Relaxed point defects in Cd2Zn2Te8Cu3Al3Se2 (P1)

Each is one defect in a periodic cell, named by the atoms that it adds and removes. Nearby atoms may have rearranged, and its site needn't be the most stable one. Unless it was free, the lattice is the bulk crystal's, which may come from another functional.

One interstitial H atom (Al12Cd8Cu12HSe8Te32Zn8, charge +1), loosely relaxed in r2SCAN:
81
Lattice="0.0041 -0.0245 12.1591 -12.1314 0.0012 6.0755 -3.0161 -15.0679 0.0294" pbc="T T T"
Te -4.61 -10.105 1.514
Se -1.519 -7.222 1.521
Te -1.572 -1.681 1.538
Cu -6.106 -8.611 2.992
Al -2.913 -5.864 3.007
Zn -3.046 -0.043 3.009
Cd -3.024 -11.75 3.131
Al -6.096 -3.105 3.098
Se -7.532 -4.516 4.509
Se -1.477 -4.512 4.484
Te -4.465 -1.655 4.549
Te -10.747 -13.463 4.59
Te -4.674 -13.467 4.579
Te -7.445 -10.08 4.65
Te -4.513 -7.252 4.559
Cu -6.166 -5.896 6.044
Cu -8.996 -3.161 5.973
Cu -2.93 -3.17 5.983
Zn -12.078 -11.764 6.078
Zn -5.998 -11.773 6.07
Cu -12.244 -5.896 6.055
Cd -15.102 -15.005 6.164
Cd -9.039 -15.01 6.158
Al -9.009 -8.628 6.175
Al -2.971 -8.632 6.196
Te -10.616 -4.508 7.531
Te -4.548 -4.512 7.535
Te -10.668 -10.099 7.585
Te -4.608 -10.123 7.588
Se -7.536 -7.257 7.586
Te -7.643 -1.673 7.614
Te -1.581 -1.673 7.618
Te -13.455 -13.352 7.663
Te -7.387 -13.36 7.653
Se -1.551 -7.271 7.678
Cu -12.248 -8.632 9.018
Al -8.847 -5.787 9.002
Cu -6.089 -8.624 9.066
Al -2.924 -5.851 9.139
Zn -9.109 -0.027 9.081
Zn -3.057 -0.03 9.089
Cd -9.089 -11.771 9.195
Cd -3.017 -11.768 9.205
Al -12.141 -3.091 9.174
Al -6.08 -3.095 9.169
Te -10.397 -7.428 10.473
Se -7.509 -4.518 10.586
Se -1.469 -4.534 10.603
Te -10.53 -1.637 10.627
Te -4.463 -1.649 10.628
Te -10.734 -13.466 10.66
Te -4.663 -13.483 10.661
Te -7.423 -10.106 10.731
Te -4.525 -7.272 10.658
Te -13.511 -10.069 10.751
H -11.164 -6.203 11.518
Cu -8.984 -3.153 12.026
Cu -6.167 -5.914 12.142
Cu -2.942 -3.172 12.055
Cd -15.108 -15 12.243
Cd -9.042 -15.017 12.239
Zn -12.057 -11.778 12.151
Zn -5.984 -11.806 12.17
Al -2.953 -8.653 12.274
Al -8.915 -8.718 12.361
Cu -12.52 -5.654 12.394
Te -10.597 -4.479 13.622
Te -4.551 -4.519 13.611
Te -13.442 -13.365 13.736
Te -7.385 -13.386 13.744
Te -10.672 -10.118 13.676
Se -7.551 -7.235 13.707
Te -7.639 -1.69 13.695
Cu -12.158 -8.629 15.165
Al -8.952 -5.881 15.199
Zn -9.117 -0.05 15.165
Cd -9.086 -11.793 15.292
Al -12.191 -3.103 15.274
Te -10.578 -7.266 16.723
Te -10.53 -1.673 16.704
Te -13.508 -10.093 16.818

One interstitial H atom (Al12Cd8Cu12HSe8Te32Zn8, charge -1), loosely relaxed in r2SCAN:
81
Lattice="0.0041 -0.0245 12.1591 -12.1314 0.0012 6.0755 -3.0161 -15.0679 0.0294" pbc="T T T"
Te -4.619 -10.058 1.475
Se -1.541 -7.259 1.577
Te -1.573 -1.639 1.589
Cu -6.121 -8.6 2.987
Zn -3.061 -0.002 3.014
Cd -3.047 -11.739 3.069
Al -2.904 -5.851 3.051
Al -6.146 -3.115 3.105
Se -7.572 -4.513 4.524
Se -1.487 -4.522 4.549
Te -4.525 -1.611 4.509
Te -10.797 -13.485 4.565
Te -4.692 -13.422 4.578
Te -7.474 -10.07 4.645
Te -4.524 -7.263 4.581
Cu -9.1 -3.107 5.905
Cu -2.993 -3.096 5.946
Cd -12.06 -0.031 6.042
Zn -12.107 -11.77 6.062
Zn -6.031 -11.744 6.084
Cu -6.196 -5.898 6.06
Cd -9.084 -15.002 6.167
Al -9.029 -8.608 6.187
Al -2.955 -8.65 6.204
Cu -12.218 -5.931 6.175
Te -4.581 -4.473 7.508
Te -13.495 -13.389 7.622
Te -10.695 -10.11 7.563
Te -4.631 -10.11 7.598
Se -1.469 -7.325 7.579
Se -7.575 -7.243 7.611
Te -10.607 -4.492 7.568
Te -7.686 -1.687 7.594
Te -1.64 -1.594 7.569
Te -7.427 -13.344 7.661
H -1.497 -4.515 8.152
Al -2.584 -5.568 8.948
Cu -12.194 -8.636 9.064
Cu -6.05 -8.543 9.101
Al -8.941 -5.856 9.104
Zn -9.136 -0.039 9.073
Zn -3.072 -0.016 9.091
Cd -3.041 -11.761 9.205
Cd -9.103 -11.717 9.213
Al -12.181 -3.123 9.209
Al -6.113 -3.121 9.159
Te -4.388 -7.137 10.519
Te -10.755 -13.461 10.647
Te -10.561 -7.29 10.6
Se -7.523 -4.533 10.596
Te -4.493 -1.653 10.625
Te -10.549 -1.64 10.641
Te -4.682 -13.476 10.678
Te -13.534 -10.105 10.725
Te -7.426 -10.05 10.718
Se -1.494 -4.524 10.891
Cu -9.004 -3.18 12.043
Zn -6.007 -11.752 12.147
Cu -12.234 -5.985 12.105
Cu -6.114 -5.96 12.08
Cd -15.113 -14.97 12.238
Cd -9.063 -15.018 12.239
Zn -12.077 -11.77 12.157
Al -2.987 -8.566 12.214
Cu -3.012 -3.119 12.177
Al -9.002 -8.625 12.267
Te -10.604 -4.568 13.567
Te -7.396 -13.361 13.725
Te -10.656 -10.122 13.653
Se -7.562 -7.243 13.68
Te -4.588 -4.544 13.657
Te -7.663 -1.689 13.688
Te -13.447 -13.362 13.752
Al -12.519 -3.443 15.078
Cu -12.157 -8.645 15.151
Al -8.966 -5.867 15.161
Zn -9.208 -0.134 15.197
Cd -9.116 -11.795 15.289
Te -10.703 -1.808 16.541
Te -10.59 -7.252 16.726
Te -13.532 -10.08 16.815

One interstitial H atom (Al12Cd8Cu12HSe8Te32Zn8, atomic moments summing to 0.7 μB), loosely relaxed in r2SCAN:
81
Lattice="0.0041 -0.0245 12.1591 -12.1314 0.0012 6.0755 -3.0161 -15.0679 0.0294" pbc="T T T"
Te -4.581 -10.095 1.532
Te -1.545 -1.621 1.538
Se -1.477 -7.221 1.573
Cu -6.077 -8.581 2.988
Al -2.879 -5.799 3.014
Zn -3.022 -0.005 3.027
Cd -2.997 -11.773 3.117
Al -6.088 -3.103 3.1
Te -4.488 -7.194 4.54
Se -7.534 -4.516 4.492
Se -1.468 -4.428 4.488
Te -4.47 -1.625 4.543
Te -10.7 -13.458 4.569
Te -4.657 -13.44 4.606
Te -10.535 -7.218 4.617
Te -7.395 -10.051 4.654
Al -2.611 -8.337 6.041
Cu -8.979 -3.152 5.968
Cu -2.946 -3.128 5.991
Cd -15.079 -14.987 6.109
Zn -12.03 -11.783 6.086
Zn -5.884 -11.656 6.12
Cu -12.23 -5.88 6.102
Cu -6.17 -5.895 6.054
Cd -8.996 -14.966 6.182
Al -8.945 -8.608 6.203
Te -4.426 -9.942 7.463
Te -10.584 -4.488 7.548
Te -7.314 -13.308 7.644
Te -10.603 -10.12 7.558
Se -7.523 -7.229 7.633
Te -4.521 -4.519 7.556
Te -7.603 -1.67 7.602
Te -1.555 -1.666 7.618
Te -13.421 -13.38 7.65
Se -1.471 -7.269 7.953
Cu -12.108 -8.655 9.025
Cu -5.999 -8.629 9.023
Zn -6.032 -15.074 9.111
Cd -3.038 -11.669 9.13
Al -8.908 -5.837 9.098
Zn -9.071 -0.041 9.085
Cd -9.034 -11.752 9.209
Al -2.91 -5.804 9.239
Al -12.127 -3.063 9.163
Al -6.07 -3.109 9.18
Te -4.63 -13.428 10.633
Te -10.518 -7.279 10.607
Se -7.503 -4.514 10.602
Te -10.503 -1.634 10.633
Te -4.446 -1.625 10.611
Te -10.689 -13.47 10.655
Te -13.427 -10.133 10.683
Te -7.383 -10.062 10.715
Te -4.512 -7.263 10.707
Se -1.44 -4.483 10.664
H -13.547 -7.203 11.355
Cu -12.487 -6.182 12.072
Cu -9.043 -3.221 12.069
Cu -2.929 -3.111 12.074
Cd -15.077 -14.991 12.242
Zn -12.02 -11.785 12.164
Zn -5.971 -11.761 12.159
Cu -6.17 -5.902 12.171
Cd -9.035 -15.04 12.258
Al -8.963 -8.641 12.269
Al -2.912 -8.627 12.315
Te -10.705 -4.618 13.543
Te -4.533 -4.482 13.599
Te -7.362 -13.376 13.731
Te -10.63 -10.109 13.676
Se -7.554 -7.242 13.704
Te -7.654 -1.724 13.686
Te -13.427 -13.351 13.752
Al -8.965 -5.878 15.163
Al -12.164 -3.143 15.238
Zn -9.085 -0.044 15.155
Cd -9.036 -11.756 15.292
Cu -12.068 -8.691 15.289
Te -10.509 -1.686 16.668
Te -13.502 -10.121 16.868
